Relaxed structures from a DFT study of interstitial O near the interface of HfO2 on Si(001)

They can include metastable forms and reference structures, such as a clean host or a free molecule. Learned potentials proposed many of the starting structures, and made any amorphous part.

A periodic cell (H4Hf39O91Si104), relaxed in r2SCAN:
238
Lattice="10.8885 0 0 0 10.8885 0 -0.3885 -0.5417 31.6355" pbc="T T T"
O 1.355 9.327 0.149
O 1.219 4.124 0.259
Si 7.659 8.354 0.359
Si 0.184 10.453 0.395
Si 5.384 10.691 0.418
Si 2.431 3.044 0.519
Si 0.007 5.161 0.646
Si 7.478 3.154 0.71
Si 5.853 4.944 0.712
Si 2.42 8.194 0.664
Si 1.266 1.284 1.663
Si 9.352 9.44 1.675
Si 6.577 1.307 1.818
Si 9.334 3.99 1.911
Si 4.004 4.067 1.91
Si 1.176 6.717 1.949
Si 6.727 6.764 1.878
Si 3.959 9.469 1.861
Si 10.758 2.569 3.13
Si 8.047 10.834 3.089
Si 2.584 -0.017 3.157
Si 5.313 8.091 3.21
Si 10.66 8.117 3.179
Si 5.256 2.62 3.256
Si 2.619 5.409 3.252
Si 8.083 5.437 3.277
Si 9.39 1.262 4.521
Si 1.225 3.982 4.511
Si 6.661 4.022 4.549
Si 1.191 9.485 4.497
Si 6.702 9.48 4.506
Si 3.919 1.278 4.601
Si 3.945 6.768 4.604
Si 9.421 6.766 4.633
Si 5.329 -0.08 5.899
Si 10.737 -0.077 5.901
Si 8.04 2.647 5.882
Si 2.574 2.661 5.92
Si 5.301 5.37 5.924
Si 10.793 5.363 5.912
Si 2.551 8.132 5.902
Si 8.024 8.128 5.919
Si 1.223 1.288 7.246
Si 9.406 4.004 7.243
Si 6.677 1.293 7.269
Si 3.934 4.021 7.298
Si 1.238 6.737 7.293
Si 6.674 6.74 7.251
Si 3.952 9.46 7.252
Si 9.391 9.46 7.29
Si 2.595 -0.06 8.597
Si 8.031 -0.069 8.645
Si -0.104 2.661 8.595
Si 5.309 2.651 8.639
Si 8.046 5.378 8.588
Si 5.292 8.069 8.6
Si 10.745 8.091 8.648
Si 2.59 5.386 8.679
Si 9.452 1.301 9.942
Si 3.92 1.292 9.992
Si 1.21 4.004 10.023
Si 6.686 4.045 9.961
Si 3.974 6.743 10.03
Si 9.385 6.702 9.997
Si 6.642 9.415 9.962
Si 1.26 9.464 9.967
Si 8.125 2.714 11.244
Si 5.255 -0.126 11.301
Si -0.08 -0.049 11.316
Si 7.976 8.03 11.331
Si 2.571 2.642 11.392
Si 5.337 5.364 11.381
Si 10.742 5.367 11.4
Si 2.599 8.122 11.364
Si 6.851 1.169 12.392
Si 9.473 9.358 12.537
Si 3.917 4.047 12.73
Si 1.278 6.723 12.716
Si 1.208 1.305 12.789
Si 9.368 4.027 12.793
Si 6.637 6.714 12.805
Si 3.906 9.477 12.791
O 6.212 1.959 13.664
Si 8.137 -0.127 13.752
Si -0.14 8.075 13.963
Si 2.646 5.41 14.12
Si 5.231 8.075 14.144
Si 2.55 -0.027 14.204
Si -0.117 2.707 14.168
Si 7.983 5.353 14.212
Si 5.087 2.884 14.382
Si 6.665 9.627 15.131
Si 9.21 1.307 15.252
Si 9.437 6.779 15.413
Si 1.103 9.43 15.426
Si 1.277 4.115 15.535
Si 3.845 1.34 15.677
Si 6.562 4.141 15.726
Si 3.903 6.751 15.654
Si 8.076 8.372 16.437
Si 10.3 -0.262 16.553
Si 5.522 0.023 16.746
Si 7.659 2.307 16.749
Si 0.299 5.893 16.732
Si 1.958 7.639 16.671
Si 2.851 3.03 16.973
Si 5.113 5.286 17.177
O 9.16 9.505 17.199
O 6.621 1.13 17.319
O 6.961 7.669 17.347
O 4 4.084 17.615
H 8.436 2.798 17.915
O 10.57 0.457 18.013
O 4.994 9.913 17.956
H 2.155 8.059 18.077
O -0.042 5.434 18.243
O 2.325 2.441 18.401
O 5.674 5.841 18.611
Hf 5.955 8.041 19.059
Hf 9.203 10.263 19.307
O 7.703 9.011 19.413
Hf 0.955 1.427 19.488
O 1.646 10.33 19.539
O 3.881 7.932 19.594
Hf 3.65 10.033 19.704
O 10.529 2.865 19.799
O 8.051 0.927 19.891
O 4.295 1.098 19.928
O 8.54 6.182 19.853
O 5.936 3.056 20.033
Hf 10.075 4.889 19.985
Hf 3.896 3.205 20.202
O 10.1 8.777 20.296
O 2.451 4.598 20.506
Hf 6.798 4.999 20.471
O 5.47 9.771 20.617
O 8.466 3.807 20.669
O 10.453 0.405 20.793
Hf 6.209 0.947 20.772
O 6.497 7.186 20.79
O 2.045 1.992 21.094
O 4.786 5.096 21.079
Hf 3.311 6.65 21.147
Hf 8.374 7.89 21.189
Hf 9.176 2.039 21.393
Hf 0.833 9.604 21.479
O 0.316 5.302 21.556
O 1.492 7.672 21.585
O 2.923 10.102 21.632
O 7.616 9.91 21.89
O 7.275 1.976 22.191
O 4.014 2.909 22.243
Hf 1.637 3.839 22.302
O 4.384 7.71 22.342
O 9.113 6.372 22.421
O 6.875 4.963 22.514
O 5.22 0.497 22.645
O -0.253 2.854 22.571
Hf 5.689 9.135 22.748
Hf 3.175 0.896 22.75
O 10.155 8.758 22.842
O 3.009 5.471 22.946
Hf 0.137 6.791 23.007
Hf 4.985 4.555 23.233
O 1.045 -0.225 23.27
O 7.405 7.992 23.272
O 9.191 0.803 23.404
O 2.016 2.284 23.697
Hf 8.602 9.785 23.728
Hf 7.817 6.035 24.028
Hf 0.185 1.505 24.096
Hf 6.767 1.515 24.104
O 0.844 5.068 24.07
O 5.945 3.266 24.418
O 1.614 7.76 24.351
O 6.66 10.383 24.428
O 3.283 -0.223 24.499
O 5.708 6.021 24.521
O 9.916 6.682 24.846
O 4.956 8.618 24.757
Hf 2.599 6.027 24.959
O 3.644 4.274 25.096
O 8.533 4.441 25.221
Hf 1.643 9.606 25.271
O 0.234 2.885 25.548
O 5.122 1.352 25.606
O 8.849 9.64 25.715
O 0.706 0.424 25.801
O 7.982 1.538 25.773
Hf 10.502 4.829 25.776
O 7.637 7.06 25.858
Hf 4.769 10.295 25.901
Hf 5.661 7.283 26.102
Hf 4.383 3.024 26.4
O 3.648 6.86 26.498
O 1.397 5.687 26.557
Hf 9.393 7.793 26.581
O 0.334 8.733 26.738
O 3.041 9.511 26.791
Hf 7.794 3.309 26.86
O 5.939 4.214 26.897
O 6.22 9.223 27.055
Hf 8 -0.111 27.322
O 2.504 2.717 27.339
Hf 0.475 1.848 27.366
O 9.771 3.405 27.368
O 9.883 6.015 27.52
O 9.812 0.52 27.875
O 4.487 0.34 27.95
O 7.09 1.722 28.03
Hf 2.33 6.688 28.131
O 6.107 6.753 28.114
O 8.884 8.921 28.225
O 1.43 0.24 28.553
O 3.673 5.307 28.686
Hf -0.073 9.741 28.685
O 4.73 2.971 28.754
O 7.822 4.345 28.751
Hf 3.119 9.947 28.815
Hf 5.855 4.91 28.881
Hf 10.091 4.645 29.027
O 1.637 8.481 29.003
O 0.532 2.993 29.098
O 6.929 -0.423 29.197
Hf 2.51 3.633 29.154
O 1.198 5.385 29.191
O 4.377 8.458 29.245
Hf 6.364 8.495 29.181
Hf 5.626 1.186 29.285
O 7.498 7.338 30.465
O 10.221 10.232 30.523
O 4.437 -0.033 30.656
O 2.798 2.41 30.718
O 5.362 4.853 30.798
H 7.302 2.282 30.866
O 9.779 5.109 30.929
H 2.681 6.98 31.139
O 6.108 8.997 31.56

A periodic cell (H4Hf39O91Si104, charge +1, net moment 1 μB), relaxed in r2SCAN:
238
Lattice="10.8885 0 0 0 10.8885 0 -0.3885 -0.5417 31.6355" pbc="T T T"
O 1.318 9.371 0.156
O 1.178 4.167 0.276
Si 7.632 8.404 0.382
Si 0.146 10.499 0.387
Si 5.352 10.728 0.418
Si 2.393 3.094 0.536
Si 10.853 5.21 0.637
Si 7.435 3.2 0.724
Si 5.818 4.993 0.711
Si 2.381 8.238 0.675
Si 1.217 1.337 1.662
Si 9.314 9.503 1.687
Si 6.52 1.362 1.831
Si 3.96 4.133 1.916
Si 9.287 4.052 1.914
Si 6.676 6.82 1.881
Si 3.913 9.526 1.864
Si 1.122 6.771 1.954
Si 7.998 0.009 3.098
Si 10.711 2.628 3.13
Si 2.534 0.044 3.157
Si 5.265 8.152 3.213
Si 10.612 8.179 3.188
Si 5.204 2.688 3.27
Si 2.569 5.47 3.258
Si 8.031 5.502 3.276
Si 9.339 1.332 4.524
Si 1.173 4.042 4.511
Si 6.647 9.546 4.51
Si 1.14 9.553 4.499
Si 3.855 1.347 4.605
Si 6.613 4.098 4.554
Si 3.894 6.837 4.604
Si 9.358 6.834 4.634
Si 5.27 -0.007 5.9
Si 10.682 -0.007 5.912
Si 2.507 2.726 5.94
Si 7.992 2.729 5.885
Si 10.73 5.425 5.904
Si 5.251 5.451 5.936
Si 2.497 8.203 5.902
Si 7.966 8.201 5.93
Si 3.888 9.537 7.249
Si 1.147 1.36 7.274
Si 6.621 1.378 7.251
Si 3.882 4.092 7.29
Si 9.357 4.077 7.255
Si 1.166 6.808 7.267
Si 6.616 6.826 7.272
Si 9.329 9.536 7.296
Si 2.53 0.01 8.614
Si 7.97 0.039 8.64
Si 5.262 2.728 8.641
Si 10.699 2.729 8.65
Si 2.506 5.454 8.647
Si 7.999 5.458 8.601
Si 5.231 8.175 8.618
Si 10.686 8.158 8.649
Si 3.869 1.371 9.985
Si 9.345 1.38 10.011
Si 1.168 4.077 10.028
Si 6.649 4.114 9.961
Si 3.869 6.821 9.972
Si 9.338 6.779 10.01
Si 1.18 9.535 9.97
Si 6.575 9.567 9.958
Si 5.224 5.434 11.289
Si 7.925 8.181 11.282
Si 5.207 0.018 11.361
Si 10.736 0.015 11.355
Si 2.541 2.715 11.409
Si 8.006 2.785 11.359
Si 10.707 5.435 11.419
Si 2.526 8.191 11.352
Si 6.586 1.438 12.621
Si 6.394 6.964 12.596
Si 9.35 9.487 12.597
Si 3.963 4.057 12.729
Si 1.251 6.777 12.719
Si 3.799 9.596 12.75
Si 1.187 1.352 12.797
Si 9.419 4.023 12.814
Si 7.991 0.054 13.829
O 7.156 6.144 13.771
Si 10.686 8.119 13.985
Si 2.663 5.431 14.108
Si 5.107 8.212 14.079
Si 2.514 0.024 14.211
Si -0.099 2.719 14.213
Si 5.317 2.71 14.161
Si 8.228 5.153 14.486
Si 6.687 9.561 15.12
Si 9.257 1.301 15.327
Si 1.142 9.4 15.426
Si 1.346 4.105 15.538
Si 9.599 6.725 15.541
Si 4.002 1.303 15.567
Si 3.991 6.733 15.604
Si 6.666 3.891 15.742
Si 8.12 8.303 16.44
Si 10.344 10.568 16.566
Si 2.103 7.657 16.677
Si 5.567 -0.089 16.77
Si 0.482 5.899 16.831
Si 7.708 2.169 16.903
Si 2.941 2.958 16.91
Si 5.195 5.19 17.117
O 9.17 9.471 17.18
O 6.961 7.637 17.311
O 6.681 0.961 17.408
O 4.039 4.042 17.548
O 4.975 9.818 17.945
O 10.606 0.392 18.023
H 2.321 8.173 18.042
H 8.436 2.701 18.075
O 2.374 2.305 18.289
O 0.123 5.426 18.324
O 5.754 5.748 18.547
Hf 5.984 7.964 19.06
Hf 9.242 10.205 19.314
O 7.737 8.946 19.396
Hf 1.014 1.378 19.477
O 1.683 10.271 19.543
O 3.923 7.845 19.596
Hf 3.681 9.962 19.715
O 10.589 2.817 19.782
O 8.598 6.116 19.832
O 8.106 0.871 19.892
O 4.353 1.02 19.927
O 5.997 2.987 20.017
Hf 10.138 4.836 20.01
Hf 3.969 3.133 20.244
O 10.134 8.717 20.298
O 2.505 4.519 20.505
Hf 6.854 4.921 20.463
O 5.508 9.68 20.608
O 8.525 3.748 20.687
O 10.504 0.354 20.784
Hf 6.266 0.843 20.778
O 6.544 7.095 20.761
O 2.111 1.937 21.079
O 4.838 5.024 21.067
Hf 3.347 6.579 21.152
Hf 8.409 7.826 21.175
Hf 9.222 1.976 21.4
Hf 0.872 9.554 21.483
O 0.377 5.254 21.57
O 1.537 7.621 21.586
O 2.965 10.035 21.64
O 7.64 9.877 21.876
O 7.313 1.908 22.184
O 4.084 2.837 22.263
Hf 1.684 3.783 22.308
O 4.437 7.634 22.337
O 9.16 6.323 22.407
O 6.923 4.917 22.506
O 5.256 0.419 22.642
O -0.201 2.801 22.562
Hf 3.212 0.83 22.759
O 10.195 8.716 22.844
Hf 5.715 9.078 22.759
O 3.058 5.404 22.948
Hf 0.181 6.749 23.013
Hf 5.043 4.505 23.243
O 7.442 7.947 23.246
O 1.088 -0.267 23.265
O 9.241 0.753 23.39
O 2.06 2.231 23.695
Hf 8.636 9.741 23.718
Hf 7.859 5.995 24.02
Hf 0.225 1.458 24.099
Hf 6.795 1.469 24.098
O 0.884 5.021 24.072
O 6.034 3.24 24.425
O 1.653 7.709 24.353
O 6.698 10.335 24.436
O 3.313 -0.284 24.498
O 5.747 5.98 24.516
O 9.949 6.644 24.839
O 4.987 8.574 24.753
Hf 2.638 5.972 24.961
O 3.688 4.218 25.102
O 8.567 4.409 25.21
Hf 1.671 9.556 25.279
O 0.265 2.844 25.546
O 5.129 1.32 25.571
O 8.895 9.606 25.704
O 0.743 0.382 25.804
O 8.016 1.499 25.758
Hf 10.533 4.788 25.773
O 7.668 7.032 25.844
Hf 4.8 10.258 25.896
Hf 5.692 7.24 26.1
Hf 4.393 2.969 26.422
O 3.676 6.823 26.494
O 1.427 5.644 26.554
Hf 9.424 7.76 26.577
O 0.371 8.685 26.747
Hf 7.805 3.282 26.834
O 3.072 9.472 26.794
O 5.943 4.18 26.899
O 6.25 9.191 27.049
Hf 8.027 -0.141 27.303
O 2.518 2.685 27.349
Hf 0.491 1.816 27.369
O 9.78 3.369 27.357
O 9.906 5.979 27.51
O 4.506 0.326 27.929
O 9.833 0.485 27.865
O 7.099 1.694 27.999
Hf 2.339 6.666 28.122
O 6.136 6.728 28.114
O 8.909 8.888 28.217
O 1.445 0.214 28.559
O 7.835 4.316 28.738
O 3.683 5.29 28.683
Hf -0.058 9.713 28.695
O 4.742 2.949 28.773
Hf 3.137 9.928 28.81
Hf 5.868 4.886 28.876
Hf 10.092 4.617 29.018
O 1.659 8.462 29.016
O 0.538 2.973 29.096
O 6.952 -0.443 29.189
Hf 2.512 3.625 29.155
O 1.206 5.367 29.189
Hf 6.383 8.48 29.168
Hf 5.649 1.163 29.269
O 4.405 8.452 29.254
O 7.497 7.373 30.5
O 10.194 10.256 30.51
O 4.425 -0.018 30.64
O 2.778 2.445 30.75
O 5.362 4.882 30.793
H 7.267 2.32 30.883
O 9.757 5.135 30.906
H 2.65 7.013 31.163
O 6.088 9.042 31.591

A periodic cell (H4Hf39O91Si104), relaxed in r2SCAN:
238
Lattice="10.8885 0 0 0 10.8885 0 -0.3885 -0.5417 31.6355" pbc="T T T"
O 1.301 9.313 0.152
O 1.173 4.114 0.26
Si 7.621 8.353 0.368
Si 0.146 10.458 0.395
Si 5.342 10.685 0.413
Si 2.394 3.047 0.519
Si 10.859 5.162 0.644
Si 7.428 3.152 0.721
Si 5.811 4.948 0.714
Si 2.373 8.189 0.67
Si 1.226 1.286 1.663
Si 9.307 9.449 1.675
Si 6.519 1.306 1.823
Si 9.289 3.996 1.908
Si 3.955 4.075 1.911
Si 6.681 6.767 1.884
Si 3.911 9.471 1.861
Si 1.129 6.715 1.958
Si 7.993 -0.054 3.091
Si 10.71 2.57 3.127
Si 2.534 -0.017 3.159
Si 5.263 8.093 3.212
Si 10.608 8.119 3.18
Si 5.194 2.622 3.259
Si 2.57 5.406 3.259
Si 8.034 5.438 3.28
Si 9.334 1.268 4.518
Si 1.172 3.981 4.515
Si 6.601 4.026 4.544
Si 1.135 9.488 4.497
Si 6.647 9.482 4.511
Si 3.857 1.28 4.611
Si 3.894 6.769 4.605
Si 9.366 6.773 4.637
Si 5.27 -0.08 5.902
Si 10.675 -0.076 5.9
Si 7.971 2.649 5.874
Si 2.505 2.658 5.935
Si 5.249 5.376 5.929
Si 10.737 5.364 5.911
Si 2.494 8.129 5.895
Si 7.968 8.134 5.93
Si 9.324 4.016 7.226
Si 3.886 9.454 7.247
Si 1.136 1.292 7.262
Si 6.619 1.291 7.271
Si 3.882 4.018 7.295
Si 1.184 6.739 7.289
Si 6.613 6.752 7.266
Si 9.332 9.47 7.303
Si 2.522 -0.072 8.585
Si 5.257 2.649 8.64
Si 10.654 2.66 8.592
Si 7.991 5.389 8.595
Si 5.229 8.084 8.614
Si 10.69 8.091 8.648
Si 7.965 -0.064 8.665
Si 2.537 5.383 8.668
Si 3.854 1.272 9.964
Si 9.336 1.324 10
Si 1.101 4.013 9.96
Si 6.641 4.044 9.963
Si 3.925 6.731 10.029
Si 9.329 6.72 10.008
Si 6.574 9.432 9.991
Si 1.194 9.463 9.974
Si 5.195 -0.095 11.333
Si 10.726 -0.048 11.317
Si 2.425 2.608 11.275
Si 8.004 2.728 11.346
Si 2.551 8.111 11.35
Si 5.284 5.338 11.378
Si 10.701 5.378 11.387
Si 7.913 8.037 11.352
Si 6.563 1.354 12.57
Si 3.79 3.95 12.573
Si 9.327 9.455 12.568
Si 1.233 6.734 12.713
Si 1.163 1.279 12.773
Si 9.368 4.035 12.807
Si 6.618 6.669 12.825
Si 3.872 9.443 12.777
Si 7.971 0.009 13.796
Si 5.026 2.507 13.92
Si 10.709 8.152 13.933
Si 2.651 5.364 14.065
Si 5.226 8.057 14.135
Si 2.513 -0.082 14.174
Si -0.113 2.701 14.171
Si 8.102 5.422 14.244
O 5.634 3.732 14.816
Si 6.689 9.561 15.163
Si 9.236 1.29 15.274
Si 9.536 6.812 15.42
Si 1.122 9.391 15.422
Si 1.337 4.074 15.525
Si 3.914 1.221 15.556
Si 3.95 6.672 15.606
Si 6.82 4.228 15.843
Si 8.129 8.336 16.462
Si 2.029 7.598 16.634
Si 10.341 10.598 16.55
Si 5.563 -0.02 16.74
Si 0.375 5.862 16.72
Si 7.748 2.275 16.822
Si 2.98 2.975 16.889
Si 5.213 5.283 17.202
O 9.187 9.5 17.211
O 6.621 1.137 17.301
O 7.007 7.646 17.378
O 4.132 4.015 17.545
O 10.616 0.448 18.001
H 8.53 2.695 18.009
H 2.244 8.039 18.032
O 5.027 9.909 17.978
O -0.012 5.434 18.23
O 2.409 2.363 18.3
O 5.666 5.861 18.663
Hf 5.991 8.042 19.085
Hf 9.253 10.263 19.305
O 7.744 9.016 19.428
Hf 1.017 1.439 19.45
O 1.69 10.334 19.532
O 3.911 7.939 19.608
Hf 3.688 10.036 19.708
O 10.589 2.873 19.781
O 8.097 0.923 19.888
O 4.359 1.095 19.947
O 8.577 6.185 19.858
O 5.997 3.066 20.04
Hf 10.118 4.894 19.978
Hf 3.968 3.199 20.216
O 10.145 8.777 20.294
O 2.51 4.591 20.485
Hf 6.844 5 20.497
O 5.505 9.757 20.632
O 8.519 3.807 20.671
O 10.506 0.414 20.775
Hf 6.266 0.914 20.79
O 6.541 7.192 20.816
O 2.099 2 21.067
O 4.834 5.094 21.109
Hf 3.347 6.647 21.151
Hf 8.42 7.898 21.196
Hf 9.224 2.038 21.387
O 0.368 5.308 21.543
Hf 0.873 9.612 21.476
O 1.532 7.677 21.588
O 2.958 10.105 21.634
O 7.642 9.928 21.9
O 7.323 1.968 22.195
O 4.063 2.902 22.25
Hf 1.678 3.837 22.283
O 9.153 6.369 22.421
O 4.416 7.703 22.352
O 6.923 4.952 22.531
O -0.208 2.856 22.559
O 5.259 0.49 22.658
Hf 3.215 0.894 22.751
O 10.184 8.76 22.836
Hf 5.725 9.124 22.76
O 3.037 5.462 22.945
Hf 0.175 6.793 23.006
Hf 5.022 4.556 23.246
O 1.079 -0.222 23.267
O 7.449 7.999 23.277
O 9.241 0.804 23.401
O 2.055 2.288 23.684
Hf 8.638 9.792 23.735
Hf 7.858 6.04 24.034
Hf 0.225 1.51 24.092
Hf 6.795 1.514 24.106
O 0.87 5.069 24.068
O 5.985 3.267 24.43
O 1.643 7.759 24.352
O 6.696 10.383 24.442
O 3.312 -0.224 24.499
O 5.745 6.024 24.522
O 9.946 6.686 24.846
O 4.988 8.619 24.76
Hf 2.624 6.024 24.962
O 3.677 4.275 25.099
O 8.562 4.444 25.226
Hf 1.668 9.605 25.273
O 0.267 2.889 25.547
O 5.143 1.353 25.606
O 8.879 9.641 25.72
O 0.734 0.428 25.799
O 8.01 1.536 25.774
Hf 10.532 4.831 25.777
O 7.667 7.064 25.863
Hf 4.792 10.296 25.904
Hf 5.689 7.281 26.106
Hf 4.404 3.021 26.407
O 3.675 6.864 26.494
O 1.426 5.69 26.561
Hf 9.425 7.794 26.585
O 0.361 8.737 26.738
O 3.061 9.515 26.791
Hf 7.817 3.307 26.858
O 5.96 4.209 26.906
O 6.239 9.217 27.062
Hf 8.023 -0.119 27.325
O 2.528 2.715 27.341
Hf 0.495 1.849 27.365
O 9.793 3.405 27.365
O 9.91 6.015 27.521
O 4.51 0.336 27.95
O 9.832 0.522 27.872
O 7.107 1.714 28.028
Hf 2.366 6.698 28.137
O 6.131 6.746 28.115
O 8.912 8.922 28.226
O 1.447 0.244 28.555
O 3.7 5.303 28.674
Hf -0.057 9.744 28.694
O 4.75 2.964 28.767
O 7.844 4.337 28.752
Hf 3.132 9.955 28.82
Hf 5.879 4.905 28.889
Hf 10.117 4.647 29.026
O 1.647 8.488 29.011
O 0.554 2.998 29.093
O 6.942 -0.434 29.206
Hf 2.531 3.637 29.154
O 1.226 5.39 29.194
O 4.363 8.427 29.22
Hf 6.352 8.49 29.183
Hf 5.65 1.18 29.287
O 7.473 7.335 30.476
O 10.209 10.251 30.518
O 4.412 -0.053 30.634
O 2.783 2.42 30.728
O 5.349 4.856 30.799
H 7.248 2.279 30.874
O 9.77 5.121 30.918
H 2.639 6.973 31.15
O 6.068 8.991 31.561

A periodic cell (H4Hf39O91Si104, charge -2), relaxed in r2SCAN:
238
Lattice="10.8885 0 0 0 10.8885 0 -0.3885 -0.5417 31.6355" pbc="T T T"
O 1.334 9.339 0.141
O 1.198 4.136 0.249
Si 7.638 8.366 0.37
Si 0.166 10.471 0.394
Si 5.356 10.695 0.419
Si 2.411 3.06 0.529
Si 10.877 5.176 0.646
Si 7.449 3.17 0.718
Si 5.832 4.965 0.714
Si 2.396 8.21 0.678
Si 1.243 1.302 1.671
Si 9.328 9.464 1.678
Si 6.541 1.323 1.819
Si 9.311 4.012 1.915
Si 3.978 4.094 1.911
Si 6.702 6.782 1.89
Si 3.932 9.488 1.875
Si 1.148 6.735 1.959
Si 8.017 -0.031 3.095
Si 10.733 2.591 3.141
Si 2.557 0.005 3.174
Si 5.289 8.112 3.225
Si 10.632 8.139 3.19
Si 5.223 2.644 3.263
Si 2.595 5.429 3.262
Si 8.058 5.456 3.291
Si 9.357 1.288 4.532
Si 1.204 4.004 4.524
Si 1.161 9.508 4.515
Si 6.674 9.509 4.521
Si 3.887 1.309 4.62
Si 6.63 4.043 4.563
Si 3.919 6.787 4.618
Si 9.392 6.792 4.649
Si 10.702 -0.05 5.919
Si 5.303 -0.047 5.916
Si 8.006 2.67 5.901
Si 5.274 5.394 5.947
Si 10.771 5.387 5.923
Si 2.526 8.152 5.914
Si 7.996 8.16 5.939
Si 2.539 2.686 5.95
Si 9.373 4.039 7.25
Si 1.175 1.313 7.276
Si 6.644 1.323 7.303
Si 3.916 4.035 7.327
Si 1.215 6.759 7.311
Si 6.646 6.775 7.273
Si 3.915 9.493 7.258
Si 9.358 9.492 7.321
Si 2.57 -0.027 8.611
Si 10.716 2.686 8.623
Si 8.023 5.41 8.602
Si 5.262 8.119 8.613
Si 7.997 -0.041 8.692
Si 5.286 2.675 8.689
Si 2.565 5.406 8.702
Si 10.722 8.118 8.672
Si 3.885 1.299 10.04
Si 9.394 1.339 10.018
Si 1.152 4.034 10.03
Si 6.686 4.092 9.996
Si 9.36 6.737 10.023
Si 3.942 6.797 10.035
Si 6.611 9.44 10.015
Si 1.229 9.499 9.987
Si -0.12 -0.03 11.349
Si 5.245 -0.113 11.371
Si 2.488 2.667 11.383
Si 8.071 2.732 11.352
Si 5.313 5.445 11.368
Si 10.727 5.409 11.417
Si 2.558 8.143 11.375
Si 7.969 8.072 11.37
O 5.221 2.661 11.795
Si 6.381 1.61 12.54
Si 4.165 3.797 12.621
Si 9.338 9.508 12.598
Si 1.279 6.731 12.733
Si 1.189 1.314 12.803
Si 9.393 4.042 12.808
Si 6.635 6.729 12.817
Si 3.896 9.455 12.798
Si 7.913 0.125 13.692
Si 10.705 8.139 13.922
Si 2.757 5.315 13.979
Si 2.568 -0.029 14.203
Si -0.108 2.713 14.202
Si 8.002 5.347 14.22
Si 5.238 8.076 14.17
Si 5.301 2.685 14.418
Si 6.708 9.633 15.122
Si 9.214 1.286 15.261
Si 9.489 6.767 15.389
Si 1.131 9.405 15.411
Si 1.381 4.107 15.492
Si 3.925 6.666 15.615
Si 3.938 1.257 15.697
Si 6.674 4.036 15.751
Si 8.127 8.353 16.4
Si 10.333 10.603 16.529
Si 2.007 7.604 16.64
Si 0.362 5.859 16.693
Si 5.585 -0.039 16.782
Si 7.738 2.247 16.836
Si 2.93 2.982 16.939
Si 5.17 5.213 17.146
O 9.188 9.49 17.207
O 7.021 7.653 17.337
O 6.666 1.077 17.396
O 4.074 4.011 17.678
O 10.601 0.431 18.012
H 8.497 2.692 18.031
H 2.172 8.061 18.044
O 5.068 9.844 18.017
O -0.021 5.415 18.215
O 2.361 2.418 18.388
O 5.735 5.804 18.586
Hf 5.989 8.005 19.007
Hf 9.225 10.238 19.284
Hf 0.981 1.4 19.448
O 7.716 8.995 19.423
O 1.681 10.309 19.547
O 3.913 7.903 19.6
Hf 3.687 10 19.701
O 10.567 2.847 19.802
O 8.08 0.896 19.908
O 4.309 1.079 19.926
Hf 10.109 4.873 19.946
O 8.574 6.173 19.857
O 5.952 3.032 20.04
Hf 3.904 3.19 20.124
O 10.117 8.762 20.296
Hf 6.817 4.989 20.438
O 2.468 4.585 20.486
O 8.487 3.791 20.633
O 5.48 9.769 20.66
O 10.483 0.389 20.786
Hf 6.229 0.948 20.763
O 6.516 7.166 20.774
O 2.062 1.975 21.078
O 4.804 5.087 21.051
Hf 3.337 6.635 21.132
Hf 8.383 7.871 21.174
Hf 9.205 2.03 21.368
O 0.332 5.285 21.54
Hf 0.856 9.596 21.469
O 1.511 7.659 21.58
O 2.945 10.089 21.64
O 7.63 9.894 21.904
O 7.31 1.972 22.184
O 4.017 2.912 22.21
Hf 1.663 3.817 22.27
O 4.407 7.685 22.345
O 9.13 6.359 22.428
O 6.89 4.953 22.496
O -0.231 2.838 22.567
O 5.247 0.519 22.651
Hf 3.204 0.903 22.72
Hf 5.702 9.125 22.738
O 10.174 8.742 22.847
O 3.026 5.45 22.935
Hf 0.155 6.774 22.992
Hf 5 4.536 23.2
O 1.054 -0.246 23.274
O 7.411 7.972 23.272
O 9.209 0.786 23.413
O 2.039 2.269 23.686
Hf 8.62 9.767 23.718
Hf 7.826 6.018 24.015
Hf 0.206 1.493 24.083
Hf 6.786 1.501 24.085
O 0.86 5.056 24.062
O 1.636 7.745 24.345
O 5.958 3.249 24.393
O 6.665 10.371 24.43
O 3.304 -0.228 24.485
O 5.717 5.998 24.515
O 9.936 6.669 24.845
O 4.965 8.602 24.758
Hf 2.616 6.009 24.945
O 3.654 4.254 25.09
O 8.546 4.426 25.218
Hf 1.661 9.599 25.25
O 0.249 2.874 25.54
O 5.14 1.346 25.61
O 8.849 9.624 25.714
O 0.728 0.417 25.798
O 7.989 1.523 25.775
Hf 10.518 4.82 25.767
O 7.652 7.042 25.854
Hf 4.783 10.286 25.889
Hf 5.675 7.267 26.091
Hf 4.39 3.01 26.395
O 3.663 6.844 26.49
O 1.414 5.676 26.551
Hf 9.41 7.783 26.57
O 0.345 8.729 26.72
O 3.053 9.506 26.781
Hf 7.807 3.292 26.854
O 5.95 4.192 26.893
O 6.23 9.209 27.055
Hf 8.007 -0.129 27.317
O 2.516 2.701 27.34
Hf 0.484 1.837 27.356
O 9.782 3.393 27.362
O 9.899 6.006 27.516
O 4.502 0.328 27.947
O 9.821 0.509 27.864
O 7.105 1.707 28.036
Hf 2.351 6.681 28.122
O 6.118 6.738 28.11
O 8.903 8.909 28.22
O 1.439 0.232 28.549
O 7.834 4.333 28.744
O 3.686 5.291 28.673
Hf -0.066 9.732 28.684
O 4.742 2.956 28.766
Hf 3.125 9.942 28.807
Hf 5.866 4.895 28.881
Hf 10.105 4.638 29.023
O 1.638 8.472 28.991
O 0.541 2.985 29.09
O 6.935 -0.443 29.198
Hf 2.517 3.624 29.154
O 1.214 5.377 29.184
O 4.361 8.425 29.221
Hf 6.35 8.481 29.182
Hf 5.639 1.172 29.289
O 7.486 7.346 30.473
O 10.219 10.244 30.511
O 4.418 -0.053 30.634
O 2.786 2.418 30.727
O 5.367 4.87 30.793
H 7.262 2.299 30.867
O 9.78 5.12 30.913
H 2.66 6.995 31.154
O 6.078 8.998 31.553
